Relaxed structures: ScCu2N2I

One point defect at a time was put into ScCu2N2I: N vacancy; Sc vacancy; Cu vacancy. The perfect cell has 24 atoms. Its lattice was held, and the atoms relaxed.

ScCu2N2I (P-6m2), relaxed in PBEsol (GPAW):
{"group": "P-6m2", "cell": {"a": 3.242, "c": 9.339}, "sites": [["Cu", "2h", "1/3", "2/3", 0.2818], ["I", "1c", "1/3", "2/3", 0], ["N", "2i", "2/3", "1/3", 0.3599], ["Sc", "1b", 0, 0, 0.5]]}

ScCu2N2I (P-6m2), relaxed in rev-vdW-DF2 (CP2K):
{"group": "P-6m2", "cell": {"a": 3.291, "c": 9.5}, "sites": [["Cu", "2h", "1/3", "2/3", 0.2851], ["I", "1c", "1/3", "2/3", 0], ["N", "2i", "2/3", "1/3", 0.3616], ["Sc", "1b", 0, 0, 0.5]]}

A neutral N vacancy in ScCu2N2I (P-6m2), 24-atom cell, relaxed in r2SCAN (VASP):
{"group": "P3m1", "cell": {"a": 6.533, "c": 9.427}, "sites": [["Cu", "1b", "1/3", "2/3", 0.2627], ["Cu", "1b", "1/3", "2/3", 0.7285], ["Cu", "3d", 0.3136, 0.1568, 0.7239], ["Cu", "3d", 0.4051, 0.2025, 0.2848], ["I", "1b", "1/3", "2/3", 0.9971], ["I", "3d", 0.3318, 0.1659, 0.9984], ["N", "1a", 0, 0, 0.5848], ["N", "3d", 0.0017, 0.5009, 0.6431], ["N", "3d", 0.0213, 0.5106, 0.353], ["Sc", "1c", "2/3", "1/3", 0.5355], ["Sc", "3d", 0.1772, 0.3544, 0.5079]]}

A neutral N vacancy in ScCu2N2I (P-6m2), 24-atom cell, relaxed in PBEsol (GPAW):
{"group": "P3m1", "cell": {"a": 6.485, "c": 9.339}, "sites": [["Cu", "1c", "2/3", "1/3", 0.266], ["Cu", "1c", "2/3", "1/3", 0.7267], ["Cu", "3d", 0.1332, 0.2664, 0.2834], ["Cu", "3d", 0.1775, 0.355, 0.7214], ["I", "1c", "2/3", "1/3", 0.9975], ["I", "3d", 0.1674, 0.3347, 0.9988], ["N", "1b", "1/3", "2/3", 0.589], ["N", "3d", 0.3343, 0.1671, 0.6437], ["N", "3d", 0.3527, 0.1763, 0.3554], ["Sc", "1a", 0, 0, 0.5325], ["Sc", "3d", 0.5102, 0.0204, 0.5075]]}

A neutral N vacancy in ScCu2N2I (P-6m2), 24-atom cell, relaxed in rev-vdW-DF2 (CP2K):
{"group": "P3m1", "cell": {"a": 6.583, "c": 9.5}, "sites": [["Cu", "1b", "1/3", "2/3", 0.2615], ["Cu", "1b", "1/3", "2/3", 0.721], ["Cu", "3d", 0.3039, 0.1519, 0.7196], ["Cu", "3d", 0.403, 0.2015, 0.2936], ["I", "1b", "1/3", "2/3", 0.994], ["I", "3d", 0.3324, 0.1662, 0.999], ["N", "1a", 0, 0, 0.5803], ["N", "3d", 0.0006, 0.5003, 0.6417], ["N", "3d", 0.0248, 0.5124, 0.3547], ["Sc", "1c", "2/3", "1/3", 0.5412], ["Sc", "3d", 0.1773, 0.3547, 0.506]]}

A neutral Sc vacancy in ScCu2N2I (P-6m2), 24-atom cell, relaxed in r2SCAN (VASP):
{"group": "P-6m2", "cell": {"a": 6.533, "c": 9.427}, "sites": [["Cu", "2h", "1/3", "2/3", 0.2599], ["Cu", "6n", 0.4092, 0.2046, 0.3058], ["I", "1c", "1/3", "2/3", 0], ["I", "3j", 0.3322, 0.1661, 0], ["N", "2g", 0, 0, 0.4225], ["N", "6n", 0.0304, 0.5152, 0.3537], ["Sc", "3k", 0.1787, 0.3575, 0.5]]}

A neutral Sc vacancy in ScCu2N2I (P-6m2), 24-atom cell, relaxed in PBEsol (GPAW):
{"group": "P-6m2", "cell": {"a": 6.485, "c": 9.339}, "sites": [["Cu", "2i", "2/3", "1/3", 0.2607], ["Cu", "6n", 0.1308, 0.2616, 0.3052], ["I", "1e", "2/3", "1/3", 0], ["I", "3j", 0.1671, 0.3341, 0], ["N", "2h", "1/3", "2/3", 0.4232], ["N", "6n", 0.3632, 0.1816, 0.3551], ["Sc", "3k", 0.5127, 0.0254, 0.5]]}

A neutral Sc vacancy in ScCu2N2I (P-6m2), 24-atom cell, relaxed in rev-vdW-DF2 (CP2K):
{"group": "P-6m2", "cell": {"a": 6.583, "c": 9.5}, "sites": [["Cu", "2h", "1/3", "2/3", 0.2623], ["Cu", "6n", 0.4076, 0.2038, 0.3081], ["I", "1c", "1/3", "2/3", 0], ["I", "3j", 0.3322, 0.1661, 0], ["N", "2g", 0, 0, 0.4226], ["N", "6n", 0.0306, 0.5153, 0.3567], ["Sc", "3k", 0.1786, 0.3572, 0.5]]}

A neutral Cu vacancy in ScCu2N2I (P-6m2), 24-atom cell, relaxed in r2SCAN (VASP):
{"group": "P3m1", "cell": {"a": 6.533, "c": 9.427}, "sites": [["Cu", "1a", 0, 0, 0.2792], ["Cu", "3d", 0.009, 0.5045, 0.7196], ["Cu", "3d", 0.5037, 0.0074, 0.2851], ["I", "1a", 0, 0, 0.0019], ["I", "3d", 0, 0.5, 0.9987], ["N", "1c", "2/3", "1/3", 0.3661], ["N", "1c", "2/3", "1/3", 0.6475], ["N", "3d", 0.1662, 0.3324, 0.3559], ["N", "3d", 0.1737, 0.3474, 0.626], ["Sc", "1b", "1/3", "2/3", 0.4951], ["Sc", "3d", 0.3283, 0.1642, 0.5119]]}

A neutral Cu vacancy in ScCu2N2I (P-6m2), 24-atom cell, relaxed in PBEsol (GPAW):
{"group": "P3m1", "cell": {"a": 6.485, "c": 9.339}, "sites": [["Cu", "1a", 0, 0, 0.2784], ["Cu", "3d", 0.0083, 0.5042, 0.7177], ["Cu", "3d", 0.5035, 0.007, 0.2854], ["I", "1a", 0, 0, 0.9997], ["I", "3d", 0.0001, 0.5, 0.9994], ["N", "1c", "2/3", "1/3", 0.3688], ["N", "1c", "2/3", "1/3", 0.6475], ["N", "3d", 0.1661, 0.3323, 0.3574], ["N", "3d", 0.1725, 0.3449, 0.6268], ["Sc", "1b", "1/3", "2/3", 0.4952], ["Sc", "3d", 0.3273, 0.1637, 0.5104]]}

A neutral Cu vacancy in ScCu2N2I (P-6m2), 24-atom cell, relaxed in rev-vdW-DF2 (CP2K):
{"group": "P3m1", "cell": {"a": 6.583, "c": 9.5}, "sites": [["Cu", "1a", 0, 0, 0.2828], ["Cu", "3d", 0.0088, 0.5044, 0.7148], ["Cu", "3d", 0.5041, 0.0082, 0.2891], ["I", "1a", 0, 0, 0.9991], ["I", "3d", 0, 0.5, 0.9992], ["N", "1c", "2/3", "1/3", 0.3699], ["N", "1c", "2/3", "1/3", 0.645], ["N", "3d", 0.1665, 0.3331, 0.3585], ["N", "3d", 0.1726, 0.3451, 0.6235], ["Sc", "1b", "1/3", "2/3", 0.4944], ["Sc", "3d", 0.3273, 0.1637, 0.5115]]}
